Relaxed structures from a DFT study of an adlayer of CO on Co(0001)

They can include metastable forms and reference structures, such as a clean host or a free molecule. Learned potentials proposed many of the starting structures, and made any amorphous part.

A slab (C8Co64O8, net moment 96.1 μB), relaxed in rev-vdW-DF2 with the first 32 atoms held:
80
Lattice="9.913 0 0 -4.9565 8.5849 0 0 0 22.5" pbc="T T F"
Co 0 1.431 6
Co 2.478 1.431 6
Co 4.957 1.431 6
Co 7.435 1.431 6
Co -1.239 3.577 6
Co 1.239 3.577 6
Co 3.717 3.577 6
Co 6.196 3.577 6
Co -2.478 5.723 6
Co 0 5.723 6
Co 2.478 5.723 6
Co 4.957 5.723 6
Co -3.717 7.87 6
Co -1.239 7.87 6
Co 1.239 7.87 6
Co 3.717 7.87 6
Co 1.239 0.715 8.001
Co 3.717 0.715 8.001
Co 6.196 0.715 8.001
Co 8.674 0.715 8.001
Co 0 2.862 8.001
Co 2.478 2.862 8.001
Co 4.957 2.862 8.001
Co 7.435 2.862 8.001
Co -1.239 5.008 8.001
Co 1.239 5.008 8.001
Co 3.717 5.008 8.001
Co 6.196 5.008 8.001
Co -2.478 7.154 8.001
Co 0 7.154 8.001
Co 2.478 7.154 8.001
Co 4.957 7.154 8.001
Co 0.004 1.443 10.021
Co 2.469 1.421 10.021
Co 4.956 1.433 10.021
Co 7.432 1.43 10.021
Co -1.248 3.567 10.021
Co 1.239 3.58 10.021
Co 3.715 3.576 10.021
Co 6.199 3.59 10.021
Co -2.479 5.726 10.021
Co -0.002 5.722 10.021
Co 2.482 5.736 10.021
Co 4.947 5.714 10.021
Co -3.72 7.869 10.021
Co -1.235 7.882 10.021
Co 1.23 7.86 10.021
Co 3.717 7.872 10.021
Co 6.185 0.697 11.947
Co 8.685 0.735 11.948
Co 2.467 2.843 11.947
Co 4.967 2.881 11.948
Co -1.25 4.989 11.947
Co 1.25 5.027 11.948
Co 4.946 7.135 11.947
Co -2.467 7.174 11.948
Co 1.221 0.688 12.024
Co 3.732 0.745 12.024
Co 7.416 2.834 12.024
Co 0.015 2.892 12.024
Co 3.699 4.98 12.024
Co 6.211 5.038 12.024
Co -0.018 7.126 12.024
Co 2.494 7.184 12.024
C 0.995 0.302 13.715
C 3.964 1.146 13.71
C 7.19 2.446 13.714
C 0.247 3.298 13.709
C 3.479 4.59 13.715
C 6.447 5.445 13.709
C -0.237 6.738 13.715
C 2.73 7.586 13.709
O 4.078 1.35 14.845
O 7.072 2.251 14.85
O 0.362 3.504 14.843
O 6.564 5.651 14.842
O 2.847 7.791 14.844
O 0.878 0.108 14.851
O 3.364 4.393 14.851
O -0.351 6.542 14.851

A slab (C8Co64O8, net moment 95.4 μB), relaxed in rev-vdW-DF2 with the first 32 atoms held:
80
Lattice="9.913 0 0 -4.9565 8.5849 0 0 0 22.5" pbc="T T F"
Co 0 1.431 6
Co 2.478 1.431 6
Co 4.957 1.431 6
Co 7.435 1.431 6
Co -1.239 3.577 6
Co 1.239 3.577 6
Co 3.717 3.577 6
Co 6.196 3.577 6
Co -2.478 5.723 6
Co 0 5.723 6
Co 2.478 5.723 6
Co 4.957 5.723 6
Co -3.717 7.87 6
Co -1.239 7.87 6
Co 1.239 7.87 6
Co 3.717 7.87 6
Co 1.239 0.715 8.001
Co 3.717 0.715 8.001
Co 6.196 0.715 8.001
Co 8.674 0.715 8.001
Co 0 2.862 8.001
Co 2.478 2.862 8.001
Co 4.957 2.862 8.001
Co 7.435 2.862 8.001
Co -1.239 5.008 8.001
Co 1.239 5.008 8.001
Co 3.717 5.008 8.001
Co 6.196 5.008 8.001
Co -2.478 7.154 8.001
Co 0 7.154 8.001
Co 2.478 7.154 8.001
Co 4.957 7.154 8.001
Co -0.009 1.436 10.011
Co 2.489 1.425 10.009
Co 4.957 1.43 10.026
Co 7.445 1.425 10.009
Co -1.229 3.572 10.009
Co 1.24 3.577 10.025
Co 3.728 3.571 10.009
Co 6.186 3.583 10.012
Co -2.477 5.723 10.026
Co 0.01 5.717 10.009
Co 2.469 5.729 10.011
Co 4.967 5.719 10.01
Co -3.708 7.863 10.01
Co -1.249 7.875 10.012
Co 1.25 7.864 10.009
Co 3.719 7.869 10.026
Co 1.233 0.719 11.93
Co 6.21 0.707 11.938
Co 2.493 2.853 11.937
Co 7.428 2.865 11.93
Co -1.224 4.999 11.937
Co 3.711 5.012 11.93
Co 4.973 7.145 11.94
Co -0.006 7.158 11.93
Co 3.717 0.725 12.081
Co 8.666 0.71 12.08
Co 0 2.871 12.081
Co 4.948 2.857 12.081
Co 1.231 5.003 12.081
Co 6.196 5.016 12.082
Co -2.486 7.15 12.082
Co 2.479 7.163 12.08
C -0.056 1.461 13.393
C 3.785 2.107 13.427
C 6.138 3.608 13.395
C 0.07 4.252 13.428
C 2.424 5.757 13.393
C -3.636 6.392 13.433
C -1.294 7.904 13.395
C 2.549 8.544 13.427
O 0.222 1.3 14.53
O 6.415 3.447 14.532
O 2.702 5.597 14.53
O -1.017 7.744 14.531
O 7.248 0.108 14.567
O 3.525 2.257 14.566
O -0.187 4.401 14.568
O 6.025 6.537 14.574

A slab (C8Co64O8, net moment 95.8 μB), relaxed in rev-vdW-DF2 with the first 32 atoms held:
80
Lattice="9.913 0 0 -4.9565 8.5849 0 0 0 22.5" pbc="T T F"
Co 0 1.431 6
Co 2.478 1.431 6
Co 4.957 1.431 6
Co 7.435 1.431 6
Co -1.239 3.577 6
Co 1.239 3.577 6
Co 3.717 3.577 6
Co 6.196 3.577 6
Co -2.478 5.723 6
Co 0 5.723 6
Co 2.478 5.723 6
Co 4.957 5.723 6
Co -3.717 7.87 6
Co -1.239 7.87 6
Co 1.239 7.87 6
Co 3.717 7.87 6
Co 1.239 0.715 8.001
Co 3.717 0.715 8.001
Co 6.196 0.715 8.001
Co 8.674 0.715 8.001
Co 0 2.862 8.001
Co 2.478 2.862 8.001
Co 4.957 2.862 8.001
Co 7.435 2.862 8.001
Co -1.239 5.008 8.001
Co 1.239 5.008 8.001
Co 3.717 5.008 8.001
Co 6.196 5.008 8.001
Co -2.478 7.154 8.001
Co 0 7.154 8.001
Co 2.478 7.154 8.001
Co 4.957 7.154 8.001
Co 0.003 1.43 9.972
Co 2.481 1.42 10.034
Co 4.961 1.422 10.033
Co 7.446 1.428 10.021
Co -1.23 3.569 10.02
Co 1.246 3.581 10.032
Co 3.722 3.561 10.027
Co 6.196 3.577 9.959
Co -2.467 5.724 10.033
Co 0.02 5.731 10.028
Co 2.475 5.726 9.994
Co 4.973 5.728 10.027
Co 1.243 7.849 10.028
Co -3.706 7.874 10.034
Co -1.245 7.873 9.999
Co 3.718 7.862 10.032
Co 3.729 5.002 11.938
Co 1.19 0.745 12.006
Co 3.709 0.732 12.016
Co 6.213 0.706 11.961
Co 8.672 0.717 11.983
Co 2.495 2.845 11.99
Co -0.002 2.863 11.983
Co 4.963 2.872 11.995
Co 7.388 2.89 11.976
Co -1.221 4.998 11.961
Co 6.191 4.998 11.996
Co 4.98 7.148 11.99
Co -2.496 7.154 12.017
Co -0.071 7.196 12.011
Co 1.247 5.01 12.088
Co 2.481 7.147 12.088
C 3.847 2.242 13.377
C 0.216 4.218 13.408
C 2.456 5.738 13.395
C 6.185 6.284 13.377
C 2.651 8.438 13.408
C 0.914 0.905 13.732
C 7.006 3.112 13.678
C -0.511 7.453 13.697
O 2.729 5.58 14.536
O 7.547 0.105 14.559
O 3.738 2.222 14.554
O -0.033 4.144 14.559
O 6.147 6.386 14.553
O 6.843 3.206 14.818
O -0.69 7.56 14.835
O 0.777 0.984 14.874

A slab (C9Co64O9, net moment 95.4 μB), relaxed in rev-vdW-DF2 with the first 32 atoms held:
82
Lattice="9.913 0 0 -4.9565 8.5849 0 0 0 22.5" pbc="T T F"
Co 0 1.431 6
Co 2.478 1.431 6
Co 4.957 1.431 6
Co 7.435 1.431 6
Co -1.239 3.577 6
Co 1.239 3.577 6
Co 3.717 3.577 6
Co 6.196 3.577 6
Co -2.478 5.723 6
Co 0 5.723 6
Co 2.478 5.723 6
Co 4.957 5.723 6
Co -3.717 7.87 6
Co -1.239 7.87 6
Co 1.239 7.87 6
Co 3.717 7.87 6
Co 1.239 0.715 8.001
Co 3.717 0.715 8.001
Co 6.196 0.715 8.001
Co 8.674 0.715 8.001
Co 0 2.862 8.001
Co 2.478 2.862 8.001
Co 4.957 2.862 8.001
Co 7.435 2.862 8.001
Co -1.239 5.008 8.001
Co 1.239 5.008 8.001
Co 3.717 5.008 8.001
Co 6.196 5.008 8.001
Co -2.478 7.154 8.001
Co 0 7.154 8.001
Co 2.478 7.154 8.001
Co 4.957 7.154 8.001
Co 2.484 1.419 10.029
Co 4.96 1.425 10.006
Co 7.435 1.417 10.029
Co -1.239 3.572 9.997
Co 1.24 3.567 9.995
Co 3.721 3.586 10.02
Co 6.191 3.59 10.019
Co -2.48 5.714 10.011
Co 0.001 5.706 10.003
Co 2.485 5.71 10.014
Co 4.958 5.739 10.029
Co -3.727 7.872 10.009
Co -1.243 7.876 10.006
Co 1.245 7.868 10.002
Co 3.726 7.879 10.011
Co -0.003 1.433 10.056
Co 4.96 2.866 11.944
Co 7.42 2.864 11.933
Co -0.002 7.144 11.911
Co 2.492 7.146 11.934
Co -2.49 7.158 11.935
Co 1.251 0.73 12.039
Co 0.005 2.907 12.012
Co 2.489 2.863 11.951
Co 1.235 4.991 12.047
Co 4.954 7.204 12.002
Co 3.742 0.695 12.101
Co 6.182 0.681 12.068
Co 8.656 0.746 12.106
Co -1.23 4.994 12.052
Co 3.737 5.003 12.08
Co 6.185 5.005 12.074
C 7.201 1.398 13.42
C 0.026 1.578 13.386
C 4.977 4.299 13.417
C -0.014 4.436 13.449
C -2.433 5.607 13.389
C 2.439 5.58 13.396
C 0.007 8.518 13.397
C 2.93 1.576 13.46
C 4.943 7.292 13.763
O -2.437 5.903 14.53
O 2.436 5.865 14.54
O 0.024 8.206 14.536
O 0.092 1.527 14.562
O 7.227 1.711 14.555
O 2.824 1.864 14.591
O 4.982 4.038 14.567
O -0.006 4.364 14.622
O 4.939 7.302 14.911

A slab (C9Co64O9, net moment 94.7 μB), relaxed in rev-vdW-DF2 with the first 32 atoms held:
82
Lattice="9.913 0 0 -4.9565 8.5849 0 0 0 22.5" pbc="T T F"
Co 0 1.431 6
Co 2.478 1.431 6
Co 4.957 1.431 6
Co 7.435 1.431 6
Co -1.239 3.577 6
Co 1.239 3.577 6
Co 3.717 3.577 6
Co 6.196 3.577 6
Co -2.478 5.723 6
Co 0 5.723 6
Co 2.478 5.723 6
Co 4.957 5.723 6
Co -3.717 7.87 6
Co -1.239 7.87 6
Co 1.239 7.87 6
Co 3.717 7.87 6
Co 1.239 0.715 8.001
Co 3.717 0.715 8.001
Co 6.196 0.715 8.001
Co 8.674 0.715 8.001
Co 0 2.862 8.001
Co 2.478 2.862 8.001
Co 4.957 2.862 8.001
Co 7.435 2.862 8.001
Co -1.239 5.008 8.001
Co 1.239 5.008 8.001
Co 3.717 5.008 8.001
Co 6.196 5.008 8.001
Co -2.478 7.154 8.001
Co 0 7.154 8.001
Co 2.478 7.154 8.001
Co 4.957 7.154 8.001
Co -0.005 1.43 9.982
Co 2.48 1.429 9.967
Co 4.965 1.424 9.998
Co 7.43 1.422 10.049
Co -1.242 3.573 9.979
Co 1.238 3.576 10.015
Co 3.719 3.574 9.966
Co 0 5.725 9.98
Co 2.475 5.726 9.984
Co 4.962 5.728 10.033
Co -3.721 7.86 10.031
Co -1.24 7.865 10.05
Co 1.243 7.875 10.049
Co 6.198 3.578 10.051
Co -2.485 5.725 10.066
Co 3.727 7.863 10.055
Co 1.239 0.721 11.945
Co 3.709 5.001 11.946
Co 3.712 0.72 11.977
Co 8.674 0.719 12.011
Co 2.499 2.847 11.951
Co -0.027 2.853 11.976
Co 4.946 2.859 11.976
Co 7.438 2.861 12.01
Co -1.22 4.994 11.97
Co 1.23 5.031 11.977
Co 0 7.147 12.008
Co 2.474 7.146 12.009
Co 6.196 0.71 12.059
Co 6.196 4.989 12.087
Co 4.976 7.139 12.139
Co -2.467 7.158 12.086
C 6.101 2.858 13.43
C -2.334 5.647 13.374
C -0.65 8.323 13.432
C 2.546 8.551 13.374
C 4.473 5.913 13.453
C -4.115 8.184 13.451
C 2.85 2.637 13.659
C -0.412 2.7 13.683
C 1.162 5.421 13.687
O 6.167 2.844 14.604
O -2.309 5.625 14.556
O 4.399 5.691 14.606
O -0.599 8.26 14.604
O -3.961 8.358 14.605
O 2.559 8.532 14.555
O -0.573 2.639 14.825
O 2.977 2.56 14.804
O 1.13 5.583 14.83

A slab (C9Co64O9, net moment 94.6 μB), relaxed in rev-vdW-DF2 with the first 32 atoms held:
82
Lattice="9.913 0 0 -4.9565 8.5849 0 0 0 22.5" pbc="T T F"
Co 0 1.431 6
Co 2.478 1.431 6
Co 4.957 1.431 6
Co 7.435 1.431 6
Co -1.239 3.577 6
Co 1.239 3.577 6
Co 3.717 3.577 6
Co 6.196 3.577 6
Co -2.478 5.723 6
Co 0 5.723 6
Co 2.478 5.723 6
Co 4.957 5.723 6
Co -3.717 7.87 6
Co -1.239 7.87 6
Co 1.239 7.87 6
Co 3.717 7.87 6
Co 1.239 0.715 8.001
Co 3.717 0.715 8.001
Co 6.196 0.715 8.001
Co 8.674 0.715 8.001
Co 0 2.862 8.001
Co 2.478 2.862 8.001
Co 4.957 2.862 8.001
Co 7.435 2.862 8.001
Co -1.239 5.008 8.001
Co 1.239 5.008 8.001
Co 3.717 5.008 8.001
Co 6.196 5.008 8.001
Co -2.478 7.154 8.001
Co 0 7.154 8.001
Co 2.478 7.154 8.001
Co 4.957 7.154 8.001
Co -0.013 1.431 10.014
Co 2.477 1.426 10.002
Co 4.952 1.429 10.007
Co 7.441 1.422 10.02
Co -1.245 3.581 9.991
Co 1.229 3.584 10
Co 3.728 3.574 10.005
Co 6.184 3.576 10.028
Co -0.003 5.724 9.993
Co 2.475 5.728 10.008
Co 4.968 5.731 10.006
Co -3.71 7.857 10.009
Co -1.25 7.875 10.03
Co 1.253 7.868 10.019
Co 3.733 7.861 10.027
Co -2.47 5.725 10.051
Co 1.227 0.707 11.936
Co 2.477 2.866 11.911
Co 3.732 5.014 11.932
Co 0.01 7.165 11.935
Co 6.207 0.708 11.951
Co -0.011 2.874 12.037
Co 7.433 2.853 11.953
Co -1.198 4.978 12.022
Co 1.226 5.008 12.038
Co 6.2 4.994 12.022
Co 5.005 7.133 12
Co 3.693 0.744 12.071
Co 8.663 0.701 12.076
Co 4.932 2.849 12.106
Co -2.444 7.151 12.104
Co 2.485 7.161 12.072
C -0.095 1.543 13.387
C 3.643 2.177 13.395
C 0.08 4.266 13.436
C -2.348 5.599 13.385
C 2.375 5.725 13.375
C -1.136 8.086 13.417
C 2.475 8.543 13.416
C 6.11 3.037 13.467
C 5.099 7.11 13.759
O 0.145 1.41 14.534
O 3.374 2.315 14.537
O 2.629 5.573 14.517
O 7.22 0.083 14.569
O 6.416 2.997 14.597
O 0.057 4.278 14.611
O -2.473 5.578 14.557
O -0.893 7.897 14.555
O 5.107 7.116 14.907

A slab (C9Co64O9, net moment 94.8 μB), relaxed in rev-vdW-DF2 with the first 32 atoms held:
82
Lattice="9.913 0 0 -4.9565 8.5849 0 0 0 22.5" pbc="T T F"
Co 0 1.431 6
Co 2.478 1.431 6
Co 4.957 1.431 6
Co 7.435 1.431 6
Co -1.239 3.577 6
Co 1.239 3.577 6
Co 3.717 3.577 6
Co 6.196 3.577 6
Co -2.478 5.723 6
Co 0 5.723 6
Co 2.478 5.723 6
Co 4.957 5.723 6
Co -3.717 7.87 6
Co -1.239 7.87 6
Co 1.239 7.87 6
Co 3.717 7.87 6
Co 1.239 0.715 8.001
Co 3.717 0.715 8.001
Co 6.196 0.715 8.001
Co 8.674 0.715 8.001
Co 0 2.862 8.001
Co 2.478 2.862 8.001
Co 4.957 2.862 8.001
Co 7.435 2.862 8.001
Co -1.239 5.008 8.001
Co 1.239 5.008 8.001
Co 3.717 5.008 8.001
Co 6.196 5.008 8.001
Co -2.478 7.154 8.001
Co 0 7.154 8.001
Co 2.478 7.154 8.001
Co 4.957 7.154 8.001
Co -0.001 1.419 9.985
Co 2.476 1.433 9.975
Co 4.956 1.433 10.036
Co 7.432 1.432 10.026
Co -1.237 3.577 10.045
Co 3.726 3.571 10.048
Co 6.193 3.575 10.036
Co -2.473 5.722 9.976
Co 0.011 5.716 10.022
Co 4.952 5.723 9.975
Co -3.716 7.868 10.016
Co -1.236 7.864 9.976
Co 1.24 7.867 10.045
Co 3.726 7.875 9.986
Co 1.24 3.583 10.053
Co 2.473 5.718 10.054
Co 1.251 0.74 11.973
Co 3.705 0.709 11.957
Co 6.187 0.705 12.001
Co 8.645 0.73 11.987
Co -0.004 2.846 12.005
Co 2.481 2.853 11.998
Co 7.438 2.871 12.002
Co -1.231 5.012 11.997
Co 3.724 5.008 11.999
Co 6.193 5.019 11.957
Co -2.451 7.137 11.964
Co 0 7.143 11.997
Co 4.94 7.128 11.973
Co 2.487 7.162 12.007
Co 4.991 2.84 12.139
Co 1.251 4.998 12.101
C 4.679 1.484 13.415
C 6.023 3.781 13.412
C -0.47 4.054 13.427
C 2.682 4.176 13.386
C 1.204 6.963 13.429
C 8.13 1.019 13.647
C -2.014 6.882 13.649
C 1.361 1.074 13.69
C 4.702 6.852 13.688
O 4.698 1.248 14.571
O 6.237 3.881 14.568
O -0.431 4.014 14.603
O 2.697 4.161 14.567
O 1.26 6.946 14.605
O 7.908 1.143 14.777
O 1.41 1.218 14.835
O 4.601 6.732 14.832
O -1.864 6.794 14.792

A slab (C10Co64O10, net moment 93.4 μB), relaxed in rev-vdW-DF2 with the first 32 atoms held:
84
Lattice="9.913 0 0 -4.9565 8.5849 0 0 0 22.5" pbc="T T F"
Co 0 1.431 6
Co 2.478 1.431 6
Co 4.957 1.431 6
Co 7.435 1.431 6
Co -1.239 3.577 6
Co 1.239 3.577 6
Co 3.717 3.577 6
Co 6.196 3.577 6
Co -2.478 5.723 6
Co 0 5.723 6
Co 2.478 5.723 6
Co 4.957 5.723 6
Co -3.717 7.87 6
Co -1.239 7.87 6
Co 1.239 7.87 6
Co 3.717 7.87 6
Co 1.239 0.715 8.001
Co 3.717 0.715 8.001
Co 6.196 0.715 8.001
Co 8.674 0.715 8.001
Co 0 2.862 8.001
Co 2.478 2.862 8.001
Co 4.957 2.862 8.001
Co 7.435 2.862 8.001
Co -1.239 5.008 8.001
Co 1.239 5.008 8.001
Co 3.717 5.008 8.001
Co 6.196 5.008 8.001
Co -2.478 7.154 8.001
Co 0 7.154 8.001
Co 2.478 7.154 8.001
Co 4.957 7.154 8.001
Co -0.004 1.433 10.02
Co 2.488 1.421 10.021
Co 4.959 1.43 10.021
Co 7.442 1.421 10.02
Co -1.252 3.567 9.994
Co 1.231 3.572 9.992
Co 3.724 3.582 10.021
Co 6.192 3.587 10.022
Co -2.478 5.715 10.022
Co -0.007 5.715 9.992
Co 2.479 5.721 9.982
Co 4.96 5.732 10.018
Co -3.713 7.87 10.001
Co -1.242 7.88 10.021
Co 1.248 7.87 10.021
Co 3.728 7.863 10.017
Co 2.48 2.86 11.942
Co 0.001 7.153 11.942
Co 1.24 0.72 11.979
Co 6.201 0.697 11.988
Co 7.396 2.838 11.977
Co -0.009 2.881 12.015
Co 4.949 2.872 11.984
Co -1.222 4.985 12.028
Co 1.231 5.001 12.011
Co 3.72 5.02 12.028
Co -2.477 7.149 11.978
Co 2.489 7.148 12.02
Co 5.002 7.178 11.989
Co 8.666 0.703 12.061
Co 6.185 5.004 12.061
Co 3.721 0.715 12.16
C -0.054 1.54 13.373
C 0.06 4.359 13.418
C 4.838 4.381 13.41
C -2.378 5.636 13.379
C 2.424 5.683 13.389
C 2.532 8.459 13.405
C 3.056 1.791 13.481
C -0.587 8.219 13.483
C 7.275 2.776 13.737
C 5.122 7.239 13.749
O 0.095 1.463 14.541
O -2.398 5.806 14.546
O 2.906 2.046 14.615
O 4.867 4.205 14.573
O 0.04 4.317 14.592
O 2.44 5.705 14.566
O -0.442 7.957 14.615
O 2.383 8.548 14.569
O 7.253 2.762 14.884
O 5.139 7.253 14.896

A slab (C10Co64O10, net moment 93.5 μB), relaxed in rev-vdW-DF2 with the first 32 atoms held:
84
Lattice="9.913 0 0 -4.9565 8.5849 0 0 0 22.5" pbc="T T F"
Co 0 1.431 6
Co 2.478 1.431 6
Co 4.957 1.431 6
Co 7.435 1.431 6
Co -1.239 3.577 6
Co 1.239 3.577 6
Co 3.717 3.577 6
Co 6.196 3.577 6
Co -2.478 5.723 6
Co 0 5.723 6
Co 2.478 5.723 6
Co 4.957 5.723 6
Co -3.717 7.87 6
Co -1.239 7.87 6
Co 1.239 7.87 6
Co 3.717 7.87 6
Co 1.239 0.715 8.001
Co 3.717 0.715 8.001
Co 6.196 0.715 8.001
Co 8.674 0.715 8.001
Co 0 2.862 8.001
Co 2.478 2.862 8.001
Co 4.957 2.862 8.001
Co 7.435 2.862 8.001
Co -1.239 5.008 8.001
Co 1.239 5.008 8.001
Co 3.717 5.008 8.001
Co 6.196 5.008 8.001
Co -2.478 7.154 8.001
Co 0 7.154 8.001
Co 2.478 7.154 8.001
Co 4.957 7.154 8.001
Co 0 1.429 10.028
Co 2.479 1.428 10.002
Co 4.957 1.429 10.028
Co 7.435 1.428 10.002
Co -1.241 3.579 10.016
Co 1.242 3.58 10.017
Co 3.716 3.579 10.017
Co 6.199 3.58 10.017
Co -2.477 5.72 9.991
Co 0.002 5.709 10.019
Co 2.479 5.72 9.991
Co 4.958 5.709 10.02
Co -3.709 7.873 10.006
Co -1.248 7.874 10.007
Co 1.248 7.873 10.006
Co 3.709 7.874 10.007
Co 0.001 7.149 11.88
Co 4.957 7.149 11.88
Co 2.479 2.846 11.959
Co 7.435 2.846 11.959
Co 0.002 2.856 11.984
Co 4.958 2.856 11.983
Co 1.236 5.008 12.05
Co -2.478 7.151 12.035
Co 2.479 7.151 12.036
Co 1.256 0.688 12.057
Co 3.703 0.689 12.055
Co 6.213 0.687 12.059
Co 8.66 0.69 12.053
Co -1.232 5.009 12.051
Co 3.724 5.01 12.053
Co 6.193 5.009 12.051
C 0.003 1.121 13.427
C 4.96 1.109 13.431
C -0.002 4.579 13.448
C -2.468 5.791 13.412
C 2.483 5.79 13.413
C -2.49 8.468 13.444
C 2.463 8.468 13.444
C 4.953 4.594 13.452
C 2.485 2.843 13.724
C 7.431 2.844 13.724
O -0.003 1.3 14.588
O 4.954 1.288 14.592
O 0.003 4.405 14.608
O 4.959 4.421 14.612
O -2.472 5.771 14.59
O 2.478 5.771 14.59
O -2.482 8.496 14.619
O 2.477 8.496 14.619
O 2.485 2.845 14.87
O 7.43 2.846 14.87

A slab (C10Co64O10, net moment 92.6 μB), relaxed in rev-vdW-DF2 with the first 32 atoms held:
84
Lattice="9.913 0 0 -4.9565 8.5849 0 0 0 22.5" pbc="T T F"
Co 0 1.431 6
Co 2.478 1.431 6
Co 4.957 1.431 6
Co 7.435 1.431 6
Co -1.239 3.577 6
Co 1.239 3.577 6
Co 3.717 3.577 6
Co 6.196 3.577 6
Co -2.478 5.723 6
Co 0 5.723 6
Co 2.478 5.723 6
Co 4.957 5.723 6
Co -3.717 7.87 6
Co -1.239 7.87 6
Co 1.239 7.87 6
Co 3.717 7.87 6
Co 1.239 0.715 8.001
Co 3.717 0.715 8.001
Co 6.196 0.715 8.001
Co 8.674 0.715 8.001
Co 0 2.862 8.001
Co 2.478 2.862 8.001
Co 4.957 2.862 8.001
Co 7.435 2.862 8.001
Co -1.239 5.008 8.001
Co 1.239 5.008 8.001
Co 3.717 5.008 8.001
Co 6.196 5.008 8.001
Co -2.478 7.154 8.001
Co 0 7.154 8.001
Co 2.478 7.154 8.001
Co 4.957 7.154 8.001
Co 0.008 1.436 10.004
Co 2.477 1.432 10.003
Co 4.959 1.426 10.014
Co 7.422 1.438 10.021
Co -1.24 3.578 9.989
Co 1.239 3.567 10.004
Co 3.717 3.577 10.029
Co 6.201 3.578 10.014
Co -2.477 5.718 10.014
Co -0.013 5.731 10.02
Co 2.486 5.729 10.004
Co 4.955 5.724 10.003
Co -3.717 7.87 10.027
Co -1.234 7.871 10.014
Co 1.238 7.87 9.989
Co 3.717 7.86 10.004
Co 8.67 0.717 11.879
Co 1.236 5.01 11.879
Co 3.706 0.724 11.959
Co 0.002 2.861 12.034
Co 4.956 2.862 11.987
Co -1.236 5.011 12.049
Co 6.183 5.014 11.959
Co -2.479 7.155 11.988
Co -0.001 7.15 12.049
Co 2.48 7.153 12.034
Co 1.224 0.741 12.053
Co 6.199 0.717 12.05
Co 2.449 2.863 12.053
Co 7.435 2.858 12.051
Co 3.702 5.033 12.053
Co 4.927 7.154 12.052
C 6.46 1.994 13.448
C 1.132 2.197 13.442
C -1.171 3.547 13.41
C 3.454 3.729 13.423
C -0.994 6.298 13.443
C 3.62 6.507 13.442
C 1.299 7.825 13.41
C -3.966 8.013 13.419
C 3.713 0.727 13.723
C 6.183 5.007 13.723
O 6.318 2.076 14.61
O 1.164 2.181 14.617
O -1.189 3.557 14.587
O 3.604 3.642 14.585
O -1.139 6.381 14.605
O 3.65 6.487 14.617
O 1.281 7.836 14.587
O -3.814 7.925 14.581
O 3.715 0.727 14.869
O 6.185 5.004 14.869

A slab (C10Co64O10, net moment 93.6 μB), relaxed in rev-vdW-DF2 with the first 32 atoms held:
84
Lattice="9.913 0 0 -4.9565 8.5849 0 0 0 22.5" pbc="T T F"
Co 0 1.431 6
Co 2.478 1.431 6
Co 4.957 1.431 6
Co 7.435 1.431 6
Co -1.239 3.577 6
Co 1.239 3.577 6
Co 3.717 3.577 6
Co 6.196 3.577 6
Co -2.478 5.723 6
Co 0 5.723 6
Co 2.478 5.723 6
Co 4.957 5.723 6
Co -3.717 7.87 6
Co -1.239 7.87 6
Co 1.239 7.87 6
Co 3.717 7.87 6
Co 1.239 0.715 8.001
Co 3.717 0.715 8.001
Co 6.196 0.715 8.001
Co 8.674 0.715 8.001
Co 0 2.862 8.001
Co 2.478 2.862 8.001
Co 4.957 2.862 8.001
Co 7.435 2.862 8.001
Co -1.239 5.008 8.001
Co 1.239 5.008 8.001
Co 3.717 5.008 8.001
Co 6.196 5.008 8.001
Co -2.478 7.154 8.001
Co 0 7.154 8.001
Co 2.478 7.154 8.001
Co 4.957 7.154 8.001
Co 0.006 1.43 10.012
Co 2.486 1.413 10.024
Co 4.96 1.432 10.045
Co 7.436 1.425 10.014
Co -1.252 3.571 9.998
Co 1.236 3.573 9.98
Co 3.724 3.578 10.014
Co 6.192 3.581 10.017
Co -2.472 5.724 10.011
Co -0.004 5.722 9.988
Co 2.479 5.724 9.974
Co 4.963 5.718 10.017
Co -3.704 7.878 10.026
Co -1.253 7.884 10.034
Co 1.241 7.875 10.031
Co 3.716 7.878 10.011
Co 2.478 2.858 11.932
Co 4.948 7.145 11.924
Co -0.007 7.16 11.945
Co 6.211 0.688 12.023
Co 8.666 0.724 12.034
Co 7.397 2.842 11.972
Co -0.001 2.885 11.993
Co 4.949 2.893 11.99
Co -1.214 4.996 12.024
Co 1.246 5.008 11.99
Co 3.711 5.022 12.026
Co 6.19 4.99 12.003
Co 2.499 7.149 12.022
Co 1.233 0.705 12.102
Co -2.503 7.116 12.106
Co 3.751 0.744 12.152
C -0.007 1.587 13.398
C 0.106 4.31 13.396
C 4.854 4.588 13.421
C 2.423 5.688 13.387
C -3.66 7.863 13.41
C 2.804 8.375 13.444
C 3.074 1.837 13.475
C -2.116 5.81 13.466
C -0.293 8.405 13.455
C 7.19 2.737 13.72
O -3.982 7.71 14.533
O -0.017 1.605 14.573
O 2.964 2.09 14.615
O 0.109 4.29 14.569
O 4.967 4.482 14.584
O -2.197 5.709 14.631
O 2.422 5.693 14.563
O -0.127 8.184 14.598
O 2.725 8.435 14.611
O 7.11 2.68 14.864
